Relaxed structures: Ccce AuSn4(001) on Fddd BaAu2P4(011)

2 cells of AuSn4(001) on 1 of BaAu2P4(011), with [100] along [100]; the film is strained by +0.0% and −0.2% in the plane and +0.2% along its normal. The learned potential PET-MAD placed the film on the substrate, for up to three pairs of terminations. DFT then relaxed up to 6 Å on each side of the interface, with the rest of the substrate held and the rest of the film rigid, and the same atoms of each slab alone.

The interface (32 Au, 12 Ba, 48 P and 32 Sn atoms), relaxed in r2SCAN+rVV10:
124
Lattice="6.5177 0 0 0 11.8011 0 0 0 50.4" pbc="T T F"
P 2.773 2.231 6.616
P 5.362 8.134 6.642
Au 4.621 0.844 6.921
Au 3.517 6.734 6.923
P 1.457 5.838 7.728
P 0.159 11.744 7.722
P 1.223 1.877 8.099
P 0.415 7.78 8.102
Ba 3.011 10.013 8.143
Ba 5.125 4.097 8.152
Au 3.145 1.496 9.434
Au 4.995 7.4 9.425
P 2.096 5.296 9.756
P 6.052 11.203 9.753
P 5.169 1.251 10.621
P 2.98 7.149 10.622
Au 0.025 5.11 10.92
Au 1.601 11.011 10.923
P 4.492 4.45 11.958
P 3.655 10.351 11.958
Ba 1.629 2.479 12.26
Ba 0 8.38 12.26
P 4.492 0.509 12.563
P 3.655 6.409 12.563
Au 1.629 5.79 13.607
Au 0 11.69 13.607
P 5.284 3.679 13.853
P 2.863 9.58 13.853
P 6.122 5.504 14.787
P 2.025 11.405 14.787
Au 3.259 3.394 15.033
Au 4.888 9.295 15.033
P 1.233 2.774 16.077
P 0.396 8.675 16.077
Ba 4.888 0.803 16.38
Ba 3.259 6.704 16.38
P 0.396 4.733 16.682
P 1.233 10.634 16.682
Au 4.888 4.114 17.726
Au 3.259 10.014 17.726
P 2.025 2.003 17.972
P 6.122 7.904 17.972
P 2.863 3.828 18.907
P 5.284 9.729 18.907
Au 0 1.718 19.152
Au 1.629 7.618 19.152
P 4.492 1.098 20.197
P 3.655 6.999 20.197
Ba 0 5.028 20.499
Ba 1.629 10.929 20.499
P 3.655 3.057 20.802
P 4.492 8.958 20.802
Au 1.629 2.437 21.846
Au 0 8.338 21.846
P 5.284 0.327 22.091
P 2.863 6.228 22.091
P 6.122 2.152 23.026
P 2.025 8.053 23.026
Au 3.259 0.042 23.272
Au 4.888 5.942 23.272
P 0.396 5.323 24.316
P 1.233 11.223 24.316
Ba 3.259 3.352 24.619
Ba 4.888 9.253 24.619
P 0.396 1.381 24.921
P 1.233 7.282 24.921
Au 4.851 0.746 25.927
Au 3.275 6.655 25.961
P 6.17 4.578 26.24
P 1.984 10.471 26.268
P 5.327 6.426 27.133
P 2.857 0.515 27.186
Au 1.73 4.365 27.352
Au 6.442 10.223 27.397
Ba 6.47 1.753 28.527
P 4.464 9.678 28.575
P 3.605 3.788 28.691
Ba 1.777 7.683 28.726
P 4.618 5.756 29.098
P 3.734 11.712 29.125
Au 0.165 4.966 29.965
P 5.593 8.814 30.238
P 2.224 3.908 30.438
Au 1.947 11.576 30.638
Sn 6.485 10.474 32.018
Sn 1.171 2.039 32.06
Sn 4.083 7.826 32.066
Sn 3.663 4.959 32.279
Au 5.6 3.345 33.338
Au 2.158 9.304 33.271
Sn 6.434 7.746 33.984
Sn 3.349 1.861 34.081
Sn 1.268 4.938 34.084
Sn 4.386 10.811 34.082
Sn 0.109 1.768 35.388
Sn 4.439 4.945 35.434
Sn 3.32 7.696 35.371
Sn 1.162 10.822 35.371
Au 2.263 3.36 36.304
Au 5.51 9.263 36.273
Sn 4.454 1.819 37.424
Sn 0.07 4.91 37.425
Sn 1.195 7.72 37.424
Sn 3.328 10.811 37.425
Sn 1.199 1.817 38.519
Sn 3.328 4.909 38.523
Sn 4.458 7.717 38.519
Sn 0.069 10.809 38.523
Au 5.518 3.362 39.596
Au 2.259 9.262 39.596
Sn 3.427 1.788 40.626
Sn 1.089 4.944 40.611
Sn 0.168 7.689 40.626
Sn 4.348 10.844 40.611
Sn 0.01 1.816 41.886
Sn 4.488 4.925 41.875
Sn 3.269 7.716 41.886
Sn 1.229 10.825 41.875
Au 2.25 3.373 42.578
Au 5.509 9.274 42.578
Sn 4.259 1.987 43.806
Sn 0.238 4.767 43.792
Sn 1 7.887 43.806
Sn 3.497 10.667 43.792

The slab of Fddd BaAu2P4(011) alone (24 Au, 12 Ba and 48 P atoms), relaxed in r2SCAN+rVV10:
84
Lattice="6.5177 0 0 0 11.8011 0 0 0 38.4" pbc="T T F"
P 2.773 2.231 7.394
P 5.362 8.134 7.42
Au 4.621 0.844 7.699
Au 3.517 6.734 7.701
P 1.457 5.838 8.506
P 0.159 11.744 8.5
P 1.223 1.877 8.877
Ba 5.125 4.097 8.93
P 0.415 7.78 8.88
Ba 3.011 10.013 8.921
Au 3.145 1.496 10.212
Au 4.995 7.4 10.203
P 2.096 5.296 10.534
P 6.052 11.203 10.531
P 5.169 1.251 11.399
P 2.98 7.149 11.4
Au 0.025 5.11 11.698
Au 1.601 11.011 11.701
P 4.492 4.45 12.736
P 3.655 10.351 12.736
Ba 1.629 2.479 13.038
Ba 0 8.38 13.038
P 4.492 0.509 13.341
P 3.655 6.409 13.341
Au 1.629 5.79 14.385
Au 0 11.69 14.385
P 5.284 3.679 14.631
P 2.863 9.58 14.631
P 6.122 5.504 15.565
P 2.025 11.405 15.565
Au 3.259 3.394 15.811
Au 4.888 9.295 15.811
P 1.233 2.774 16.855
P 0.396 8.675 16.855
Ba 4.888 0.803 17.158
Ba 3.259 6.704 17.158
P 0.396 4.733 17.46
P 1.233 10.634 17.46
Au 4.888 4.114 18.504
Au 3.259 10.014 18.504
P 2.025 2.003 18.75
P 6.122 7.904 18.75
P 2.863 3.828 19.685
P 5.284 9.729 19.685
Au 0 1.718 19.93
Au 1.629 7.618 19.93
P 4.492 1.098 20.975
P 3.655 6.999 20.975
Ba 0 5.028 21.277
Ba 1.629 10.929 21.277
P 3.655 3.057 21.58
P 4.492 8.958 21.58
Au 1.629 2.437 22.624
Au 0 8.338 22.624
P 5.284 0.327 22.87
P 2.863 6.228 22.87
P 6.122 2.152 23.804
P 2.025 8.053 23.804
Au 3.259 0.042 24.05
Au 4.888 5.942 24.05
P 0.396 5.323 25.094
P 1.233 11.223 25.094
Ba 3.259 3.352 25.397
Ba 4.888 9.253 25.397
P 0.396 1.381 25.699
P 1.233 7.282 25.699
Au 4.857 0.716 26.725
Au 3.288 6.615 26.727
P 1.917 10.496 27.049
P 6.231 4.596 27.05
P 2.797 0.567 27.909
P 5.35 6.47 27.907
Au 1.769 4.372 28.208
Au 6.375 10.274 28.202
Ba 6.329 1.771 29.414
Ba 1.814 7.682 29.415
P 3.685 3.952 29.568
P 4.47 9.849 29.569
P 3.466 0.021 29.938
P 4.678 5.928 29.938
Au 0.245 5.076 30.709
Au 1.382 10.968 30.707
P 2.064 3.629 30.968
P 6.075 9.531 30.99

The strained slab of Ccce AuSn4(001) alone (8 Au and 32 Sn atoms), relaxed in r2SCAN+rVV10:
40
Lattice="6.5177 0 0 0 11.8011 0 0 0 25.6" pbc="T T F"
Sn 4.408 8.149 6.919
Sn 0.136 10.341 6.924
Sn 0.78 1.619 7.122
Sn 3.763 5.071 7.129
Au 5.532 3.343 8.234
Au 2.272 9.242 8.231
Sn 3.222 1.866 8.834
Sn 1.321 4.821 8.84
Sn 0.017 7.649 9.01
Sn 4.526 10.838 9.014
Sn 0.145 1.747 10.242
Sn 4.406 4.931 10.249
Sn 3.445 7.679 10.185
Sn 1.107 10.8 10.192
Au 2.276 3.337 11.197
Au 5.535 9.239 11.265
Sn 4.47 1.792 12.285
Sn 0.086 4.883 12.286
Sn 1.212 7.693 12.285
Sn 3.345 10.784 12.286
Sn 1.216 1.79 13.38
Sn 3.345 4.882 13.384
Sn 4.474 7.69 13.38
Sn 0.086 10.782 13.384
Au 5.534 3.335 14.457
Au 2.276 9.235 14.457
Sn 3.443 1.761 15.487
Sn 1.105 4.917 15.472
Sn 0.184 7.662 15.487
Sn 4.364 10.817 15.472
Sn 0.027 1.789 16.747
Sn 4.504 4.898 16.736
Sn 3.286 7.69 16.747
Sn 1.245 10.798 16.736
Au 2.267 3.346 17.44
Au 5.525 9.247 17.44
Sn 4.275 1.96 18.667
Sn 0.255 4.74 18.653
Sn 1.016 7.86 18.667
Sn 3.514 10.64 18.653
